Relaxed structures: R-3m PdCoO2(01-12) on P-3m1 CaMg2N2(0001)

5 cells of PdCoO2(01-12) on 8 of CaMg2N2(0001), with [01-1-1] along [1-100]; the film is strained by +0.1% and −0.5% in the plane and +0.3% along its normal. The learned potential PET-MAD placed the film on the substrate, for up to three pairs of terminations. DFT then relaxed up to 6 Å on each side of the interface, with the rest of the substrate held and the rest of the film rigid, and the same atoms of each slab alone.

The interface (24 Ca, 25 Co, 48 Mg, 48 N, 50 O and 25 Pd atoms), relaxed in r2SCAN+rVV10:
220
Lattice="0 6.1023 0 -14.0926 0 0 0 0 43.2" pbc="T T F"
Mg -12.331 1.019 7.286
Mg -8.808 1.019 7.286
Mg -5.285 1.019 7.286
Mg -1.761 1.019 7.286
Mg -10.569 4.07 7.286
Mg -7.046 4.07 7.286
Mg -3.523 4.07 7.286
Mg 0 4.07 7.286
N -10.569 2.035 7.877
N -7.046 2.035 7.877
N -3.522 2.035 7.877
N 0.001 2.035 7.877
N -12.33 5.086 7.877
N -8.807 5.086 7.877
N -5.284 5.086 7.877
N -1.761 5.086 7.877
Ca -14.086 0.004 9.479
Ca -10.563 0.004 9.479
Ca -7.04 0.004 9.479
Ca -3.517 0.004 9.479
Ca -12.324 3.055 9.479
Ca -8.801 3.055 9.479
Ca -5.278 3.055 9.479
Ca -1.755 3.055 9.479
N -12.33 1.017 11.105
N -8.807 1.017 11.105
N -5.284 1.017 11.105
N -1.761 1.017 11.105
N -10.569 4.068 11.105
N -7.045 4.068 11.105
N -3.522 4.068 11.105
N 0.001 4.068 11.105
Mg -10.569 2.034 11.65
Mg -7.046 2.034 11.65
Mg -3.523 2.034 11.65
Mg 0.001 2.034 11.65
Mg -12.33 5.085 11.65
Mg -8.807 5.085 11.65
Mg -5.284 5.085 11.65
Mg -1.761 5.085 11.65
Mg -12.331 1.017 13.339
Mg -8.808 1.017 13.339
Mg -5.285 1.017 13.339
Mg -1.762 1.017 13.339
Mg -10.569 4.068 13.339
Mg -7.046 4.068 13.339
Mg -3.523 4.068 13.339
Mg 0 4.068 13.339
N -10.569 2.034 13.897
N -7.046 2.034 13.897
N -3.523 2.034 13.897
N 0 2.034 13.897
N -12.331 5.085 13.897
N -8.808 5.085 13.897
N -5.285 5.085 13.897
N -1.762 5.085 13.897
Ca -10.569 0 15.514
Ca -7.046 0 15.514
Ca -3.523 0 15.514
Ca 0 0 15.514
Ca -12.331 3.051 15.514
Ca -8.808 3.051 15.514
Ca -5.285 3.051 15.514
Ca -1.762 3.051 15.514
N -12.331 1.017 17.13
N -8.808 1.017 17.13
N -5.285 1.017 17.13
N -1.762 1.017 17.13
N -10.569 4.068 17.13
N -7.046 4.068 17.13
N -3.523 4.068 17.13
N 0 4.068 17.13
Mg -10.569 2.034 17.689
Mg -7.046 2.034 17.689
Mg -3.523 2.034 17.689
Mg 0 2.034 17.689
Mg -12.331 5.085 17.689
Mg -8.808 5.085 17.689
Mg -5.285 5.085 17.689
Mg -1.762 5.085 17.689
Mg -12.336 1.023 19.4
Mg -8.808 1.018 19.402
Mg -5.28 1.022 19.399
Mg -1.761 1.024 19.401
Mg -10.576 4.061 19.377
Mg -7.041 4.061 19.375
Mg -3.519 4.065 19.38
Mg -0.003 4.066 19.381
N -10.575 2.043 19.943
N -7.042 2.043 19.939
N -12.339 5.074 19.934
N -8.809 5.068 19.928
N -5.276 5.073 19.931
N -1.761 5.075 19.945
N -3.517 2.047 19.959
N -0.006 2.047 19.96
Ca -10.584 0 21.527
Ca -3.514 0.019 21.546
Ca -7.034 6.099 21.525
Ca -0.008 0.02 21.55
Ca -12.343 3.044 21.594
Ca -8.807 3.045 21.561
Ca -5.277 3.043 21.586
Ca -1.76 3.05 21.607
N -12.345 0.999 22.94
N -8.809 1.024 22.902
N -5.272 1.003 22.931
N -1.762 0.973 22.965
N -7 4.1 23.245
N -10.627 4.098 23.279
N -3.479 4.094 23.429
N -0.036 4.096 23.418
Mg -10.572 1.98 23.717
Mg -7.044 1.984 23.707
Mg -3.5 1.974 23.813
Mg -0.028 1.98 23.826
Mg -12.362 5.185 23.816
Mg -8.809 5.225 23.79
Mg -5.259 5.191 23.81
Mg -1.758 5.158 23.85
O -1.719 2.584 25.32
O -12.977 2.498 25.435
O -4.561 2.475 25.458
O -10.16 2.347 25.592
O -7.37 2.337 25.6
Co -3.172 3.663 25.824
Co -0.277 3.676 25.82
Pd -12.957 0.622 26.043
Pd -1.724 0.715 25.969
Co -11.528 3.538 25.956
Co -6.001 3.517 25.979
Pd -10.154 0.463 26.121
Pd -7.375 0.452 26.122
Pd -4.578 0.598 26.057
Co -8.763 3.436 26.063
O -4.605 4.742 26.435
O -12.93 4.762 26.422
O -1.727 4.835 26.355
O -10.133 4.636 26.518
O -7.392 4.627 26.523
O -3.112 3.159 27.708
O -0.325 3.165 27.702
O -11.611 3.105 27.796
O -5.924 3.097 27.811
O -8.768 3.068 27.875
Co -1.72 4.292 28.244
Pd -3.116 1.238 28.305
Pd -0.323 1.242 28.3
Co -10.184 4.214 28.34
Co -7.351 4.211 28.345
Co -13.003 4.263 28.277
Co -4.529 4.255 28.285
Pd -11.602 1.195 28.355
Pd -8.768 1.162 28.385
Pd -5.934 1.188 28.362
O -3.131 5.412 28.833
O -0.31 5.416 28.831
O -8.767 5.348 28.861
O -11.584 5.375 28.851
O -5.949 5.369 28.853
O -13.002 3.759 30.118
O -4.531 3.758 30.123
O -1.72 3.763 30.096
O -10.181 3.754 30.16
O -7.353 3.754 30.163
Pd -12.995 1.841 30.669
Pd -10.176 1.841 30.669
Pd -7.358 1.841 30.669
Pd -4.539 1.841 30.669
Pd -1.721 1.841 30.669
Co -11.585 4.892 30.669
Co -8.767 4.892 30.669
Co -5.948 4.892 30.669
Co -3.13 4.892 30.669
Co -0.311 4.892 30.669
O -12.994 6.023 31.205
O -10.175 6.023 31.205
O -7.356 6.023 31.205
O -4.538 6.023 31.205
O -1.72 6.023 31.205
O -11.585 4.4 32.49
O -8.766 4.4 32.49
O -5.948 4.4 32.49
O -3.129 4.4 32.49
O -0.311 4.4 32.49
Pd -11.584 2.482 33.008
Pd -8.765 2.482 33.008
Pd -5.947 2.482 33.008
Pd -3.128 2.482 33.008
Pd -0.31 2.482 33.008
Co -12.995 5.529 33.036
Co -10.176 5.529 33.036
Co -7.358 5.529 33.036
Co -4.539 5.529 33.036
Co -1.721 5.529 33.036
O -11.585 0.56 33.548
O -8.766 0.56 33.548
O -5.948 0.56 33.548
O -3.129 0.56 33.548
O -0.311 0.56 33.548
O -12.993 5.073 34.894
O -10.175 5.073 34.894
O -7.356 5.073 34.894
O -4.538 5.073 34.894
O -1.719 5.073 34.894
Co -11.585 0.187 35.349
Co -8.766 0.187 35.349
Co -5.948 0.187 35.349
Co -3.129 0.187 35.349
Co -0.31 0.187 35.349
Pd -12.992 3.099 35.318
Pd -10.173 3.099 35.318
Pd -7.355 3.099 35.318
Pd -4.536 3.099 35.318
Pd -1.718 3.099 35.318
O -12.995 1.222 35.9
O -10.176 1.222 35.9
O -7.357 1.222 35.9
O -4.539 1.222 35.9
O -1.72 1.222 35.9

The strained slab of R-3m PdCoO2(01-12) alone (25 Co, 50 O and 25 Pd atoms), relaxed in r2SCAN+rVV10:
100
Lattice="0 6.1023 0 -14.0926 0 0 0 0 24" pbc="T T F"
O -12.998 2.46 6.786
O -10.179 2.46 6.786
O -7.361 2.46 6.786
O -4.542 2.46 6.786
O -1.724 2.46 6.786
Co -11.589 3.507 7.326
Co -8.77 3.507 7.326
Co -5.952 3.507 7.326
Co -3.133 3.507 7.326
Co -0.315 3.507 7.326
Pd -12.998 0.582 7.354
Pd -10.18 0.582 7.354
Pd -7.361 0.582 7.354
Pd -4.542 0.582 7.354
Pd -1.724 0.582 7.354
O -12.998 4.717 7.799
O -10.179 4.717 7.799
O -7.361 4.717 7.799
O -4.542 4.717 7.799
O -1.724 4.717 7.799
O -11.589 3.117 9.128
O -8.77 3.117 9.128
O -5.952 3.117 9.128
O -3.133 3.117 9.128
O -0.315 3.117 9.128
Co -12.998 4.254 9.635
Co -10.18 4.254 9.635
Co -7.361 4.254 9.635
Co -4.542 4.254 9.635
Co -1.724 4.254 9.635
Pd -11.589 1.201 9.658
Pd -8.77 1.201 9.658
Pd -5.952 1.201 9.658
Pd -3.133 1.201 9.658
Pd -0.315 1.201 9.658
O -11.589 5.388 10.177
O -8.77 5.388 10.177
O -5.952 5.389 10.177
O -3.133 5.389 10.177
O -0.315 5.389 10.177
O -12.998 3.761 11.469
O -10.18 3.761 11.469
O -7.361 3.761 11.469
O -4.543 3.761 11.469
O -1.724 3.761 11.469
Pd -12.998 1.845 12.001
Pd -10.18 1.845 12.001
Pd -7.361 1.845 12.001
Pd -4.543 1.845 12.001
Pd -1.724 1.845 12.001
Co -11.589 4.896 12.001
Co -8.77 4.896 12.001
Co -5.952 4.896 12.001
Co -3.133 4.896 12.001
Co -0.315 4.896 12.001
O -12.997 6.027 12.537
O -10.179 6.027 12.537
O -7.36 6.027 12.537
O -4.542 6.027 12.537
O -1.723 6.027 12.537
O -11.588 4.404 13.822
O -8.77 4.404 13.822
O -5.951 4.404 13.822
O -3.133 4.404 13.822
O -0.314 4.404 13.822
Pd -11.588 2.486 14.339
Pd -8.769 2.486 14.339
Pd -5.951 2.486 14.339
Pd -3.132 2.486 14.339
Pd -0.313 2.486 14.339
Co -12.998 5.533 14.368
Co -10.18 5.533 14.368
Co -7.361 5.533 14.368
Co -4.543 5.533 14.368
Co -1.724 5.533 14.368
O -11.588 0.564 14.88
O -8.77 0.564 14.88
O -5.951 0.564 14.88
O -3.133 0.564 14.88
O -0.314 0.564 14.88
O -12.997 5.077 16.226
O -10.178 5.077 16.226
O -7.36 5.077 16.226
O -4.542 5.077 16.226
O -1.723 5.077 16.226
Co -11.588 0.191 16.682
Co -8.77 0.191 16.682
Co -5.951 0.191 16.682
Co -3.133 0.191 16.682
Co -0.314 0.191 16.682
Pd -12.995 3.103 16.65
Pd -10.177 3.103 16.65
Pd -7.358 3.103 16.65
Pd -4.54 3.103 16.65
Pd -1.721 3.103 16.65
O -12.998 1.226 17.232
O -10.18 1.226 17.232
O -7.361 1.226 17.232
O -4.543 1.226 17.232
O -1.724 1.226 17.232
